Relaxed structures from a DFT study of the ligand transfer F* + HBr → Br* + HF, which hands Br to a top Hf atom (originally bonded to 5 F and 1 O) on amorphous HfO2 with 6.7 F per nm²

They can include metastable forms and reference structures, such as a clean host or a free molecule. Learned potentials proposed many of the starting structures, and made any amorphous part.

A slab (BrF8H7Hf28O55), relaxed in r2SCAN+rVV10 with the first 49 atoms held:
99
Lattice="11.0452 0 0 -0.3012 10.8186 0 0 0 27.5" pbc="T T F"
H 3.936 6.808 6
O 4.147 7.473 6.655
H 0.503 1.544 7.021
H 2.618 3.776 7.005
O 1.034 0.885 7.479
O 1.971 3.436 7.627
H 6.892 8.544 7.691
O 1.544 9.102 7.869
O 9.528 8.735 8.066
Hf 3.057 7.979 8.209
H 4.377 10.627 8.22
O 2.018 6.307 8.3
O 4.565 9.685 8.312
O 6.901 8.257 8.61
Hf -0.088 9.996 8.559
O 10.165 4.413 8.75
Hf 2.333 1.742 8.914
O 4.261 1.958 8.916
Hf 1.026 4.792 8.981
H 6.879 6.044 8.958
O 9.872 0.572 9.287
O 6.962 5.309 9.578
O 7.571 2.533 9.751
Hf 8.725 8.243 9.782
O 1.72 0.124 9.932
Hf 5.617 9.168 10.042
O 1.548 3.061 10.13
Hf 8.717 4.309 10.109
O 3.958 7.954 10.117
Hf 5.618 2.347 10.356
O 9.403 6.454 10.389
O 10.53 9.066 10.431
O 5.564 0.263 10.567
Hf 8.797 1.012 10.78
O 7.66 9.826 10.836
O 0.983 5.385 10.872
O 5.046 4.194 10.951
O 6.887 7.56 10.973
O 9.74 2.813 11.215
Hf 6.206 5.764 11.69
O 1.466 8.172 11.661
Hf 0.733 10.249 11.7
Hf -0.152 6.857 11.828
Hf 0.517 3.438 11.92
O 7.726 4.499 11.956
O 4.279 2.079 12.061
O 6.846 1.814 12.203
Hf 3.387 7.977 12.179
O 5.192 9.052 12.168
O 9.968 0.185 12.253
O 0.994 1.505 12.342
O 4.192 6.147 12.363
O 10.289 5.047 12.607
O 2.796 10.204 12.581
Hf 5.132 0.302 12.657
Hf 7.388 8.707 12.735
Hf 4.023 3.963 12.801
O 9.411 8.123 12.8
O 2.04 4.127 13.176
O 6.864 6.833 13.39
O 6.688 10.448 13.512
Hf 7.379 3.174 13.616
O 5.768 4.357 13.662
O 0.437 9.906 13.719
O 0.395 6.867 13.926
Hf 10.763 1.08 13.981
O -0.047 3.161 14.238
O 2.965 8.108 14.229
O 8.81 1.783 14.29
O 3.772 2.775 14.531
O 4.457 0.154 14.593
Hf 10.284 5.139 14.59
O 8.295 4.741 14.755
Hf 10.145 8.617 14.751
Hf 2.23 10.124 14.765
O 7.898 8.684 14.891
O 1.542 1.214 15.013
Hf 1.9 3.345 15.119
Hf 7.878 0.201 15.156
O 6.462 1.779 15.222
Hf 7.502 6.625 15.249
O 9.581 10.529 15.32
O 3.291 5.24 15.366
Hf 1.894 6.873 15.401
O 9.489 6.83 15.614
F 5.485 7.196 15.724
O 0.828 5.045 15.84
O 0.947 8.635 15.857
Hf 4.561 1.679 15.957
F 3.261 0.036 16.622
F 5.203 3.677 16.602
Hf 4.625 5.598 16.761
F 2.833 2.728 16.873
F 6.777 5.669 16.942
F 3.164 7.142 17.037
F 7.054 10.539 17.081
H 6.57 0.344 17.826
Br 5.471 1.225 18.573
F 4.217 5.328 18.587

A slab (BrF8H7Hf28O55), relaxed in r2SCAN+rVV10 with the first 49 atoms held:
99
Lattice="11.0452 0 0 -0.3012 10.8186 0 0 0 27.5" pbc="T T F"
H 3.936 6.808 6
O 4.147 7.473 6.655
H 0.503 1.544 7.021
H 2.618 3.776 7.005
O 1.034 0.885 7.479
O 1.971 3.436 7.627
H 6.892 8.544 7.691
O 1.544 9.102 7.869
O 9.528 8.735 8.066
Hf 3.057 7.979 8.209
H 4.377 10.627 8.22
O 2.018 6.307 8.3
O 4.565 9.685 8.312
O 6.901 8.257 8.61
Hf -0.088 9.996 8.559
O 10.165 4.413 8.75
Hf 2.333 1.742 8.914
O 4.261 1.958 8.916
Hf 1.026 4.792 8.981
H 6.879 6.044 8.958
O 9.872 0.572 9.287
O 6.962 5.309 9.578
O 7.571 2.533 9.751
Hf 8.725 8.243 9.782
O 1.72 0.124 9.932
Hf 5.617 9.168 10.042
O 1.548 3.061 10.13
Hf 8.717 4.309 10.109
O 3.958 7.954 10.117
Hf 5.618 2.347 10.356
O 9.403 6.454 10.389
O 10.53 9.066 10.431
O 5.564 0.263 10.567
Hf 8.797 1.012 10.78
O 7.66 9.826 10.836
O 0.983 5.385 10.872
O 5.046 4.194 10.951
O 6.887 7.56 10.973
O 9.74 2.813 11.215
Hf 6.206 5.764 11.69
O 1.466 8.172 11.661
Hf 0.733 10.249 11.7
Hf -0.152 6.857 11.828
Hf 0.517 3.438 11.92
O 7.726 4.499 11.956
O 4.279 2.079 12.061
O 6.846 1.814 12.203
Hf 3.387 7.977 12.179
O 5.192 9.052 12.168
O 9.95 0.183 12.266
O 0.978 1.498 12.353
O 4.184 6.149 12.36
O 10.295 5.047 12.615
O 2.777 10.201 12.587
Hf 5.156 0.319 12.655
Hf 7.392 8.704 12.735
Hf 4.037 3.96 12.814
O 9.412 8.122 12.817
O 2.048 4.098 13.177
O 6.873 6.835 13.387
O 6.705 10.452 13.501
Hf 7.387 3.171 13.617
O 5.778 4.39 13.651
O 0.421 9.901 13.732
O 0.405 6.858 13.933
Hf 10.736 1.068 13.996
O -0.046 3.15 14.243
O 2.97 8.103 14.239
O 8.807 1.781 14.331
O 3.786 2.727 14.537
O 4.454 0.131 14.569
Hf 10.296 5.129 14.598
O 8.305 4.74 14.769
Hf 10.133 8.621 14.768
Hf 2.234 10.124 14.759
O 7.875 8.676 14.914
O 1.529 1.193 15.037
O 6.427 1.874 15.022
Hf 1.913 3.304 15.112
Hf 7.81 0.198 15.175
Hf 7.501 6.616 15.247
O 3.317 5.219 15.31
Hf 1.891 6.868 15.395
O 9.537 10.516 15.358
O 9.493 6.827 15.62
F 5.458 7.149 15.692
O 0.854 5.028 15.839
Hf 4.643 1.631 15.935
O 0.954 8.62 15.87
F 5.29 3.653 16.528
F 3.327 0.031 16.634
Hf 4.621 5.544 16.712
F 6.26 10.815 16.726
F 2.885 2.737 16.863
F 6.77 5.692 16.966
F 3.154 7.022 17.094
F 4.227 5.028 18.533
Br 5.093 1.771 18.89
H 4.614 3.133 18.916

A slab (BrF8H7Hf28O55), relaxed in r2SCAN+rVV10 with the first 49 atoms held:
99
Lattice="11.0452 0 0 -0.3012 10.8186 0 0 0 27.5" pbc="T T F"
H 3.936 6.808 6
O 4.147 7.473 6.655
H 0.503 1.544 7.021
H 2.618 3.776 7.005
O 1.034 0.885 7.479
O 1.971 3.436 7.627
H 6.892 8.544 7.691
O 1.544 9.102 7.869
O 9.528 8.735 8.066
Hf 3.057 7.979 8.209
H 4.377 10.627 8.22
O 2.018 6.307 8.3
O 4.565 9.685 8.312
O 6.901 8.257 8.61
Hf -0.088 9.996 8.559
O 10.165 4.413 8.75
Hf 2.333 1.742 8.914
O 4.261 1.958 8.916
Hf 1.026 4.792 8.981
H 6.879 6.044 8.958
O 9.872 0.572 9.287
O 6.962 5.309 9.578
O 7.571 2.533 9.751
Hf 8.725 8.243 9.782
O 1.72 0.124 9.932
Hf 5.617 9.168 10.042
O 1.548 3.061 10.13
Hf 8.717 4.309 10.109
O 3.958 7.954 10.117
Hf 5.618 2.347 10.356
O 9.403 6.454 10.389
O 10.53 9.066 10.431
O 5.564 0.263 10.567
Hf 8.797 1.012 10.78
O 7.66 9.826 10.836
O 0.983 5.385 10.872
O 5.046 4.194 10.951
O 6.887 7.56 10.973
O 9.74 2.813 11.215
Hf 6.206 5.764 11.69
O 1.466 8.172 11.661
Hf 0.733 10.249 11.7
Hf -0.152 6.857 11.828
Hf 0.517 3.438 11.92
O 7.726 4.499 11.956
O 4.279 2.079 12.061
O 6.846 1.814 12.203
Hf 3.387 7.977 12.179
O 5.192 9.052 12.168
O 9.964 0.179 12.249
O 0.982 1.5 12.354
O 4.183 6.147 12.36
O 10.292 5.041 12.615
O 2.77 10.189 12.582
Hf 5.167 0.321 12.651
Hf 4.038 3.959 12.818
O 9.404 8.124 12.823
Hf 7.388 8.712 12.758
O 2.051 4.097 13.191
O 6.877 6.83 13.389
Hf 7.392 3.188 13.584
O 5.78 4.412 13.649
O 6.7 10.458 13.559
O 0.411 9.892 13.734
O 0.406 6.85 13.933
Hf 10.736 1.059 13.989
O 2.978 8.087 14.237
O 8.798 1.776 14.254
O -0.039 3.139 14.254
O 4.431 0.14 14.54
O 3.805 2.735 14.543
Hf 10.311 5.122 14.602
O 8.32 4.694 14.805
Hf 10.12 8.611 14.775
Hf 2.225 10.11 14.755
O 7.866 8.641 14.935
O 1.536 1.175 15.03
O 6.421 1.949 14.99
Hf 1.924 3.293 15.13
Hf 7.792 0.299 15.216
Hf 7.493 6.6 15.248
O 9.502 10.518 15.34
O 3.321 5.162 15.386
Hf 1.912 6.855 15.406
O 9.489 6.805 15.619
O 0.859 5.02 15.843
F 5.49 7.114 15.785
Hf 4.638 1.6 15.924
O 0.952 8.605 15.867
F 3.348 0.008 16.637
F 6.313 0.16 16.674
H 8.199 3.398 16.681
F 5.231 3.513 16.8
Hf 4.638 5.49 16.788
F 2.887 2.627 16.868
F 6.791 5.537 16.921
F 3.183 7.055 17.051
Br 8.773 2.372 17.507
F 4.221 5.274 18.621

A slab (BrF7H6Hf28O55), relaxed in r2SCAN+rVV10 with the first 49 atoms held:
97
Lattice="11.0452 0 0 -0.3012 10.8186 0 0 0 27.5" pbc="T T F"
H 3.936 6.808 6
O 4.147 7.473 6.655
H 0.503 1.544 7.021
H 2.618 3.776 7.005
O 1.034 0.885 7.479
O 1.971 3.436 7.627
H 6.892 8.544 7.691
O 1.544 9.102 7.869
O 9.528 8.735 8.066
Hf 3.057 7.979 8.209
H 4.377 10.627 8.22
O 2.018 6.307 8.3
O 4.565 9.685 8.312
O 6.901 8.257 8.61
Hf -0.088 9.996 8.559
O 10.165 4.413 8.75
Hf 2.333 1.742 8.914
O 4.261 1.958 8.916
Hf 1.026 4.792 8.981
H 6.879 6.044 8.958
O 9.872 0.572 9.287
O 6.962 5.309 9.578
O 7.571 2.533 9.751
Hf 8.725 8.243 9.782
O 1.72 0.124 9.932
Hf 5.617 9.168 10.042
O 1.548 3.061 10.13
Hf 8.717 4.309 10.109
O 3.958 7.954 10.117
Hf 5.618 2.347 10.356
O 9.403 6.454 10.389
O 10.53 9.066 10.431
O 5.564 0.263 10.567
Hf 8.797 1.012 10.78
O 7.66 9.826 10.836
O 0.983 5.385 10.872
O 5.046 4.194 10.951
O 6.887 7.56 10.973
O 9.74 2.813 11.215
Hf 6.206 5.764 11.69
O 1.466 8.172 11.661
Hf 0.733 10.249 11.7
Hf -0.152 6.857 11.828
Hf 0.517 3.438 11.92
O 7.726 4.499 11.956
O 4.279 2.079 12.061
O 6.846 1.814 12.203
Hf 3.387 7.977 12.179
O 5.192 9.052 12.168
O 9.949 0.187 12.267
O 0.978 1.496 12.355
O 4.187 6.139 12.365
Hf 5.175 0.323 12.647
O 10.293 5.042 12.605
O 2.771 10.193 12.58
Hf 7.394 8.697 12.741
Hf 4.047 3.956 12.841
O 9.404 8.12 12.824
O 2.058 4.079 13.177
O 6.861 6.83 13.388
O 6.726 10.457 13.495
Hf 7.409 3.174 13.603
O 5.786 4.371 13.677
O 0.416 9.898 13.731
O 0.4 6.858 13.924
Hf 10.745 1.06 14.001
O -0.05 3.149 14.237
O 2.98 8.092 14.229
O 8.811 1.768 14.343
O 4.468 0.085 14.544
O 3.779 2.701 14.635
Hf 10.29 5.144 14.589
O 8.307 4.736 14.753
Hf 10.141 8.609 14.778
Hf 2.232 10.095 14.75
O 6.425 1.865 14.946
O 7.843 8.672 14.93
O 1.538 1.186 15.042
Hf 1.887 3.313 15.117
Hf 7.808 0.2 15.175
Hf 7.483 6.599 15.248
O 3.316 5.168 15.303
Hf 1.925 6.832 15.394
O 9.527 10.505 15.358
O 9.478 6.824 15.615
F 5.437 7.057 15.734
O 0.837 5.041 15.821
Hf 4.705 1.544 15.919
O 0.964 8.603 15.852
F 3.073 10.78 16.62
F 6.445 0.155 16.721
F 5.341 3.503 16.703
Hf 4.646 5.431 16.766
F 6.791 5.577 16.915
F 3.137 6.955 17.07
Br 2.662 2.803 17.648
F 4.484 5.414 18.651

A slab (BrF7H6Hf28O55), relaxed in r2SCAN+rVV10 with the first 49 atoms held:
97
Lattice="11.0452 0 0 -0.3012 10.8186 0 0 0 32.5" pbc="T T F"
H 3.936 6.808 6
O 4.147 7.473 6.655
H 0.503 1.544 7.021
H 2.618 3.776 7.005
O 1.034 0.885 7.479
O 1.971 3.436 7.627
H 6.892 8.544 7.691
O 1.544 9.102 7.869
O 9.528 8.735 8.066
Hf 3.057 7.979 8.209
H 4.377 10.627 8.22
O 2.018 6.307 8.3
O 4.565 9.685 8.312
O 6.901 8.257 8.61
Hf -0.088 9.996 8.559
O 10.165 4.413 8.75
Hf 2.333 1.742 8.914
O 4.261 1.958 8.916
Hf 1.026 4.792 8.981
H 6.879 6.044 8.958
O 9.872 0.572 9.287
O 6.962 5.309 9.578
O 7.571 2.533 9.751
Hf 8.725 8.243 9.782
O 1.72 0.124 9.932
Hf 5.617 9.168 10.042
O 1.548 3.061 10.13
Hf 8.717 4.309 10.109
O 3.958 7.954 10.117
Hf 5.618 2.347 10.356
O 9.403 6.454 10.389
O 10.53 9.066 10.431
O 5.564 0.263 10.567
Hf 8.797 1.012 10.78
O 7.66 9.826 10.836
O 0.983 5.385 10.872
O 5.046 4.194 10.951
O 6.887 7.56 10.973
O 9.74 2.813 11.216
Hf 6.206 5.764 11.69
O 1.466 8.172 11.661
Hf 0.733 10.249 11.7
Hf -0.152 6.857 11.828
Hf 0.517 3.438 11.92
O 7.726 4.499 11.956
O 4.279 2.079 12.061
O 6.846 1.814 12.203
Hf 3.387 7.977 12.179
O 5.192 9.052 12.168
O 9.949 0.187 12.267
O 0.978 1.496 12.355
O 4.187 6.139 12.366
Hf 5.173 0.322 12.647
O 10.293 5.042 12.605
O 2.772 10.194 12.579
Hf 7.394 8.697 12.741
Hf 4.047 3.956 12.841
O 9.404 8.12 12.824
O 2.058 4.079 13.177
O 6.86 6.83 13.388
O 6.725 10.457 13.495
Hf 7.409 3.173 13.602
O 5.786 4.371 13.677
O 0.416 9.898 13.731
O 0.399 6.859 13.924
Hf 10.745 1.06 14.001
O -0.049 3.149 14.237
O 2.98 8.092 14.229
O 8.811 1.768 14.343
O 4.468 0.085 14.545
O 3.779 2.701 14.636
Hf 10.29 5.143 14.589
O 8.307 4.736 14.753
Hf 10.14 8.609 14.777
Hf 2.232 10.096 14.752
O 6.425 1.866 14.947
O 7.844 8.672 14.93
O 1.538 1.185 15.042
Hf 1.887 3.314 15.117
Hf 7.808 0.201 15.175
Hf 7.483 6.598 15.248
O 3.316 5.168 15.303
Hf 1.925 6.833 15.394
O 9.527 10.505 15.358
O 9.477 6.824 15.616
F 5.437 7.057 15.733
O 0.836 5.041 15.821
Hf 4.705 1.544 15.919
O 0.964 8.604 15.853
F 3.073 10.779 16.62
F 6.445 0.155 16.721
F 5.341 3.503 16.704
Hf 4.646 5.431 16.766
F 6.791 5.577 16.915
F 3.137 6.956 17.07
Br 2.661 2.803 17.648
F 4.483 5.414 18.651

A slab (BrF7H6Hf28O55), relaxed in r2SCAN+rVV10 with the first 49 atoms held:
97
Lattice="11.0452 0 0 -0.3012 10.8186 0 0 0 32.5" pbc="T T F"
H 3.936 6.808 6
O 4.147 7.473 6.655
H 0.503 1.544 7.021
H 2.618 3.776 7.005
O 1.034 0.885 7.479
O 1.971 3.436 7.627
H 6.892 8.544 7.691
O 1.544 9.102 7.869
O 9.528 8.735 8.066
Hf 3.057 7.979 8.209
H 4.377 10.627 8.22
O 2.018 6.307 8.3
O 4.565 9.685 8.312
O 6.901 8.257 8.61
Hf -0.088 9.996 8.559
O 10.165 4.413 8.75
Hf 2.333 1.742 8.914
O 4.261 1.958 8.916
Hf 1.026 4.792 8.981
H 6.879 6.044 8.958
O 9.872 0.572 9.287
O 6.962 5.309 9.578
O 7.571 2.533 9.751
Hf 8.725 8.243 9.782
O 1.72 0.124 9.932
Hf 5.617 9.168 10.042
O 1.548 3.061 10.13
Hf 8.717 4.309 10.109
O 3.958 7.954 10.117
Hf 5.618 2.347 10.356
O 9.403 6.454 10.389
O 10.53 9.066 10.431
O 5.564 0.263 10.567
Hf 8.797 1.012 10.78
O 7.66 9.826 10.836
O 0.983 5.385 10.872
O 5.046 4.194 10.951
O 6.887 7.56 10.973
O 9.74 2.813 11.216
Hf 6.206 5.764 11.69
O 1.466 8.172 11.661
Hf 0.733 10.249 11.7
Hf -0.152 6.857 11.828
Hf 0.517 3.438 11.92
O 7.726 4.499 11.956
O 4.279 2.079 12.061
O 6.846 1.814 12.203
Hf 3.387 7.977 12.179
O 5.192 9.052 12.168
O 9.944 0.187 12.269
O 0.975 1.497 12.355
O 4.18 6.145 12.361
O 10.298 5.042 12.612
O 2.768 10.194 12.583
Hf 5.16 0.323 12.651
Hf 7.388 8.703 12.746
Hf 4.036 3.959 12.812
O 9.403 8.119 12.822
O 2.05 4.101 13.194
O 6.858 6.836 13.389
O 6.703 10.458 13.517
Hf 7.388 3.18 13.608
O 5.775 4.397 13.649
O 0.409 9.894 13.733
O 0.401 6.855 13.934
Hf 10.731 1.061 14
O 2.973 8.088 14.233
O 8.797 1.779 14.341
O -0.043 3.142 14.255
O 3.794 2.729 14.537
O 4.442 0.12 14.55
Hf 10.303 5.13 14.598
O 8.313 4.734 14.75
Hf 10.12 8.612 14.775
Hf 2.223 10.109 14.758
O 7.854 8.663 14.925
O 1.531 1.175 15.031
O 6.404 1.911 14.978
Hf 1.918 3.296 15.132
Hf 7.783 0.232 15.188
Hf 7.488 6.593 15.245
O 3.329 5.167 15.408
Hf 1.909 6.858 15.406
O 9.508 10.513 15.357
O 9.482 6.818 15.62
O 0.859 5.025 15.838
F 5.469 7.107 15.766
Hf 4.632 1.609 15.914
O 0.954 8.608 15.865
F 3.353 0.015 16.638
F 6.426 0.169 16.723
F 5.218 3.535 16.759
Hf 4.634 5.505 16.805
F 2.879 2.626 16.863
F 6.774 5.554 16.91
F 3.189 7.085 17.037
Br 4.139 5.214 19.245

A slab (BrF7H6Hf28O55), relaxed in r2SCAN+rVV10 with the first 49 atoms held:
97
Lattice="11.0452 0 0 -0.3012 10.8186 0 0 0 32.5" pbc="T T F"
H 3.936 6.808 6
O 4.147 7.473 6.655
H 0.503 1.544 7.021
H 2.618 3.776 7.005
O 1.034 0.885 7.479
O 1.971 3.436 7.627
H 6.892 8.544 7.691
O 1.544 9.102 7.869
O 9.528 8.735 8.066
Hf 3.057 7.979 8.209
H 4.377 10.627 8.22
O 2.018 6.307 8.3
O 4.565 9.685 8.312
O 6.901 8.257 8.61
Hf -0.088 9.996 8.559
O 10.165 4.413 8.75
Hf 2.333 1.742 8.914
O 4.261 1.958 8.916
Hf 1.026 4.792 8.981
H 6.879 6.044 8.958
O 9.872 0.572 9.287
O 6.962 5.309 9.578
O 7.571 2.533 9.751
Hf 8.725 8.243 9.782
O 1.72 0.124 9.932
Hf 5.617 9.168 10.042
O 1.548 3.061 10.13
Hf 8.717 4.309 10.109
O 3.958 7.954 10.117
Hf 5.618 2.347 10.356
O 9.403 6.454 10.389
O 10.53 9.066 10.431
O 5.564 0.263 10.567
Hf 8.797 1.012 10.78
O 7.66 9.826 10.836
O 0.983 5.385 10.872
O 5.046 4.194 10.951
O 6.887 7.56 10.973
O 9.74 2.813 11.216
Hf 6.206 5.764 11.69
O 1.466 8.172 11.661
Hf 0.733 10.249 11.7
Hf -0.152 6.857 11.828
Hf 0.517 3.438 11.92
O 7.726 4.499 11.956
O 4.279 2.079 12.061
O 6.846 1.814 12.203
Hf 3.387 7.977 12.179
O 5.192 9.052 12.168
O 9.946 0.189 12.268
O 0.977 1.498 12.355
O 4.177 6.145 12.358
Hf 5.165 0.324 12.65
O 10.291 5.042 12.613
O 2.768 10.194 12.586
Hf 7.388 8.697 12.745
Hf 4.032 3.958 12.804
O 9.407 8.126 12.822
O 2.045 4.099 13.194
O 6.868 6.837 13.391
O 6.705 10.455 13.521
Hf 7.386 3.188 13.603
O 5.771 4.386 13.627
O 0.412 9.899 13.732
O 0.413 6.849 13.925
Hf 10.733 1.065 13.999
O -0.048 3.142 14.25
O 2.975 8.084 14.24
O 8.797 1.787 14.341
O 3.795 2.733 14.538
O 4.445 0.116 14.55
Hf 10.288 5.13 14.6
O 8.286 4.747 14.792
Hf 10.126 8.622 14.772
Hf 2.224 10.11 14.757
O 7.849 8.66 14.931
O 1.532 1.177 15.035
O 6.402 1.914 14.97
Hf 1.911 3.304 15.13
Hf 7.781 0.246 15.187
Hf 7.504 6.623 15.27
O 3.267 5.134 15.427
Hf 1.896 6.857 15.404
O 9.503 10.517 15.353
O 9.509 6.83 15.601
F 5.454 6.812 15.69
O 0.827 5.023 15.845
Hf 4.632 1.605 15.908
O 0.953 8.614 15.863
F 3.353 0.016 16.637
F 6.418 0.184 16.721
F 5.269 3.526 16.785
F 2.903 2.642 16.865
Hf 4.487 5.411 16.914
F 3.173 7.082 17.063
Br 7.081 5.899 17.871
F 3.747 5.026 18.61

A slab (BrF7H6Hf28O55), relaxed in r2SCAN+rVV10 with the first 49 atoms held:
97
Lattice="11.0452 0 0 -0.3012 10.8186 0 0 0 32.5" pbc="T T F"
H 3.936 6.808 6
O 4.147 7.473 6.655
H 0.503 1.544 7.021
H 2.618 3.776 7.005
O 1.034 0.885 7.479
O 1.971 3.436 7.627
H 6.892 8.544 7.691
O 1.544 9.102 7.869
O 9.528 8.735 8.066
Hf 3.057 7.979 8.209
H 4.377 10.627 8.22
O 2.018 6.307 8.3
O 4.565 9.685 8.312
O 6.901 8.257 8.61
Hf -0.088 9.996 8.559
O 10.165 4.413 8.75
Hf 2.333 1.742 8.914
O 4.261 1.958 8.916
Hf 1.026 4.792 8.981
H 6.879 6.044 8.958
O 9.872 0.572 9.287
O 6.962 5.309 9.578
O 7.571 2.533 9.751
Hf 8.725 8.243 9.782
O 1.72 0.124 9.932
Hf 5.617 9.168 10.042
O 1.548 3.061 10.13
Hf 8.717 4.309 10.109
O 3.958 7.954 10.117
Hf 5.618 2.347 10.356
O 9.403 6.454 10.389
O 10.53 9.066 10.431
O 5.564 0.263 10.567
Hf 8.797 1.012 10.78
O 7.66 9.826 10.836
O 0.983 5.385 10.872
O 5.046 4.194 10.951
O 6.887 7.56 10.973
O 9.74 2.813 11.216
Hf 6.206 5.764 11.69
O 1.466 8.172 11.661
Hf 0.733 10.249 11.7
Hf -0.152 6.857 11.828
Hf 0.517 3.438 11.92
O 7.726 4.499 11.956
O 4.279 2.079 12.061
O 6.846 1.814 12.203
Hf 3.387 7.977 12.179
O 5.192 9.052 12.168
O 9.943 0.194 12.268
O 0.978 1.502 12.354
O 4.178 6.144 12.36
O 10.296 5.043 12.608
O 2.762 10.187 12.583
Hf 5.171 0.326 12.653
Hf 7.389 8.697 12.745
Hf 4.033 3.956 12.803
O 9.403 8.119 12.817
O 2.054 4.121 13.217
O 6.862 6.83 13.387
O 6.709 10.455 13.51
Hf 7.383 3.181 13.606
O 5.768 4.397 13.646
O 0.401 9.908 13.727
O 0.404 6.851 13.941
Hf 10.727 1.067 13.999
O -0.046 3.143 14.242
O 2.959 8.08 14.243
O 8.792 1.784 14.347
O 4.425 0.118 14.542
O 3.795 2.769 14.556
Hf 10.295 5.13 14.594
O 8.306 4.73 14.754
Hf 10.114 8.618 14.774
Hf 2.21 10.099 14.755
O 6.386 1.885 14.933
O 7.843 8.661 14.926
O 1.527 1.188 15.038
Hf 1.911 3.296 15.147
Hf 7.776 0.233 15.183
Hf 7.486 6.591 15.249
Hf 1.895 6.854 15.426
O 9.499 10.518 15.353
O 3.318 5.242 15.572
O 9.481 6.819 15.616
O 0.839 5.013 15.838
F 5.492 7.033 15.78
O 0.912 8.63 15.84
Hf 4.628 1.594 15.91
F 3.34 0.02 16.635
F 6.407 0.191 16.719
F 5.317 3.449 16.766
F 2.904 2.638 16.875
Hf 4.723 5.412 16.912
F 6.851 5.552 16.971
Br 3.139 7.493 17.736
F 4.402 4.946 18.724
